Relaxed structures from a DFT study of Al on La's site next to interstitial O in La2O3 (P-3m1)

They can include metastable forms and reference structures, such as a clean host or a free molecule. Learned potentials proposed many of the starting structures, and made any amorphous part.

A periodic cell (AlLa47O73), relaxed in r2SCAN:
121
Lattice="0 13.632 0 11.8057 -6.816 0 0 -6.816 -12.2535" pbc="T T T"
O 2.004 6.019 -11.453
O 3.662 -4.729 -11.446
O 7.869 -4.548 -11.351
O 1.958 -1.116 -11.43
O 9.829 -1.145 -11.401
O 0.01 2.302 -11.359
O 3.933 2.291 -11.386
O 9.887 -7.99 -11.319
O 5.88 -7.926 -11.339
Al 2.097 -5.748 -11.327
O 5.876 -1.143 -11.348
O 7.923 2.255 -11.308
O 0.5 -4.833 -11.204
La 5.858 -5.626 -10.767
La 3.879 4.567 -10.78
La 7.876 -9.088 -10.697
La 9.861 -5.69 -10.702
La 0.106 -2.387 -10.678
La 3.876 -2.34 -10.726
La 7.871 -2.261 -10.707
La 1.972 1.13 -10.723
La 5.914 1.133 -10.706
La 9.982 1.101 -10.665
La 0.045 4.636 -10.722
O 2.605 -6.043 -9.429
O 3.891 -6.786 -9.277
O 5.757 -3.471 -9.313
O 1.972 3.573 -9.313
O 9.993 -10.313 -9.24
O 7.853 -6.831 -9.187
O 9.832 -3.416 -9.185
O 0.024 0.006 -9.18
O 3.911 0.036 -9.208
O 7.877 -0.014 -9.177
O 5.882 3.44 -9.2
O 2.01 -3.015 -9.095
O 11.506 -0.219 -9.075
La 9.878 -7.95 -7.7
La 7.832 -4.583 -7.715
La 3.821 -4.504 -7.741
La 11.767 -4.515 -7.702
La 9.805 -1.166 -7.676
La 1.969 -1.089 -7.68
La 5.871 -1.119 -7.701
La 7.892 2.232 -7.701
La 3.952 2.344 -7.718
La 5.96 5.661 -7.692
La 1.881 5.771 -7.737
La -0.001 9.077 -7.683
O 5.829 -5.685 -7.083
O 9.823 -5.687 -7.051
O 7.779 -2.33 -7.058
O 5.897 1.158 -7.056
O 1.974 1.251 -7.052
O 7.902 4.519 -7.073
O 3.916 4.628 -7.073
O 11.794 -9.107 -6.988
O 3.95 -2.258 -6.988
O 9.84 1.149 -6.987
O 0.009 4.529 -6.985
O 1.909 7.999 -6.873
O 7.844 -4.575 -5.271
O 5.91 -1.108 -5.252
O 3.955 2.326 -5.259
O 5.945 5.683 -5.273
O 9.831 -7.95 -5.248
O 11.778 -4.553 -5.237
O 3.927 -4.529 -5.212
O 9.799 -1.159 -5.209
O 1.963 -1.091 -5.195
O 7.874 2.269 -5.244
O 11.763 2.276 -5.17
O 1.95 5.698 -5.211
La 11.8 -9.086 -4.58
La 5.872 -5.669 -4.612
La 9.817 -5.683 -4.586
La 3.944 -2.259 -4.589
La 7.836 -2.302 -4.585
La 11.799 -2.27 -4.582
La 5.903 1.148 -4.595
La 9.823 1.111 -4.562
La 1.974 1.191 -4.632
La 7.884 4.528 -4.579
La 3.929 4.6 -4.626
La 1.953 7.975 -4.532
O 5.924 -3.384 -3.074
O 3.989 0.032 -3.087
O 1.961 3.397 -3.091
O 5.94 3.432 -3.075
O 3.982 6.802 -3.071
O 1.962 10.24 -3.069
O 11.78 -6.791 -3.049
O 9.804 -3.448 -3.043
O 11.777 -0.068 -3.011
O 7.837 -0.002 -3.032
O 9.807 3.431 -3.023
O 7.927 6.829 -3.015
La 1.972 -1.131 -1.66
La 3.945 2.279 -1.653
La 5.922 -1.116 -1.565
La 0.049 2.222 -1.603
La 7.89 2.282 -1.557
La 1.953 5.665 -1.572
La 5.902 5.68 -1.551
La 9.836 5.692 -1.556
La 3.956 9.086 -1.574
La 7.919 -4.555 -1.515
La 9.867 -1.168 -1.519
La 11.804 2.287 -1.543
O 2.008 1.123 -0.991
O 3.92 -2.266 -0.924
O 7.867 -2.27 -0.857
O 9.849 1.117 -0.881
O 5.897 1.176 -0.893
O 0.011 4.437 -0.851
O 3.935 4.513 -0.91
O 7.863 4.548 -0.878
O 1.974 7.956 -0.936
O 5.923 7.963 -0.884
O 0.042 11.382 -0.903
O 9.927 -5.641 -0.818

A periodic cell (AlLa47O73, charge -2), relaxed in r2SCAN:
121
Lattice="0 13.632 0 11.8057 -6.816 0 0 -6.816 -12.2535" pbc="T T T"
O 3.713 -6.945 -12.16
Al 11.756 -2.293 -11.559
O 7.817 -4.573 -11.372
O 0 -4.517 -11.405
O 1.957 -1.064 -11.363
O 3.948 2.253 -11.399
O 5.986 -8.083 -11.253
O 9.848 -7.9 -11.342
O 3.89 -4.415 -11.252
O 11.765 -4.07 -11.348
O 10.223 -1.393 -11.346
O 5.944 -1.158 -11.338
O 7.917 2.224 -11.339
O 1.459 5.389 -11.232
La 1.982 -5.817 -10.823
La 5.768 -5.774 -10.77
La 3.816 4.616 -10.818
La 7.944 -9.136 -10.675
La 9.839 -5.579 -10.69
La 0.022 -2.256 -10.707
La 7.953 -2.317 -10.686
La 3.92 -2.191 -10.675
La 9.947 1.036 -10.699
La 5.909 1.139 -10.7
La 1.922 1.274 -10.703
O 8.007 -0.098 -9.265
O 0.01 0.19 -9.29
O 9.884 -10.219 -9.201
O 3.845 -6.885 -9.185
O 3.931 0.02 -9.178
O 7.91 -6.822 -9.148
O 9.552 -3.55 -9.092
O 5.913 -3.372 -9.113
O 1.934 -3.28 -9.143
O 11.774 0.313 -9.084
O 2.196 3.216 -9.056
O 5.944 3.3 -9.121
La 1.95 5.677 -7.778
La 9.806 -7.926 -7.692
La 7.846 -4.557 -7.705
La 3.924 -4.533 -7.72
La 5.914 -1.187 -7.654
La 1.992 -1.113 -7.665
La 9.845 -1.149 -7.734
La 0.019 2.307 -7.743
La 3.941 2.271 -7.684
La 7.859 2.254 -7.69
La 5.879 5.641 -7.714
La 0 9.11 -7.721
O 5.844 -5.732 -7.054
O -0.001 4.561 -7.086
O 9.875 -5.693 -7.015
O 3.932 -2.273 -6.989
O 7.868 -2.251 -6.969
O 0 -2.172 -7.023
O 1.939 1.128 -6.957
O 5.948 1.068 -6.997
O 9.803 1.122 -7.012
O 7.865 4.526 -7.046
O 3.927 4.557 -7.003
O 1.988 7.965 -7.041
O 3.953 -4.557 -5.259
O 11.798 -4.49 -5.259
O 11.783 2.297 -5.251
O 1.955 5.689 -5.301
O 9.803 -7.965 -5.243
O 7.853 -4.564 -5.245
O 5.893 -1.165 -5.176
O 1.993 -1.128 -5.184
O 9.843 -1.149 -5.247
O 3.947 2.265 -5.182
O 7.848 2.268 -5.24
O 5.894 5.658 -5.247
La 5.907 -5.699 -4.604
La 9.854 -5.677 -4.624
La 7.874 -2.292 -4.552
La 0.01 -2.24 -4.599
La 5.903 1.112 -4.55
La 9.821 1.121 -4.619
La 1.931 1.167 -4.563
La 3.899 4.548 -4.575
La 7.845 4.527 -4.598
La 0.019 4.577 -4.608
La 1.958 7.965 -4.64
La 3.932 -2.317 -4.539
O 11.702 -6.76 -3.192
O 1.961 10.116 -3.175
O 5.935 -3.513 -3.083
O 7.931 0.032 -3.058
O 11.799 0.035 -3.092
O 9.818 3.412 -3.076
O 1.911 3.514 -3.123
O 3.904 6.777 -3.059
O 7.871 6.776 -3.058
O 9.788 -3.413 -3.041
O 3.946 -0.01 -3.036
O 5.977 3.429 -3.023
La 9.831 5.696 -1.69
La 0.013 9.091 -1.701
La 11.696 -4.474 -1.598
La 7.9 2.29 -1.563
La 3.935 8.961 -1.596
La 7.85 -4.553 -1.542
La 9.796 -1.091 -1.536
La 2.126 -1.042 -1.527
La 5.922 5.616 -1.533
La 1.961 5.675 -1.549
La 5.799 -1.129 -1.438
La 3.915 2.172 -1.441
O 1.792 1.237 -1.058
O 0.044 11.395 -1.118
O 3.917 -2.478 -1.04
O 9.816 -5.756 -0.874
O 7.858 -2.274 -0.888
O 11.776 -2.22 -0.899
O 5.977 1.16 -0.919
O 9.904 1.184 -0.868
O 3.924 4.526 -0.894
O 7.944 4.574 -0.857
O 5.923 7.897 -0.884
O 1.88 7.977 -0.88
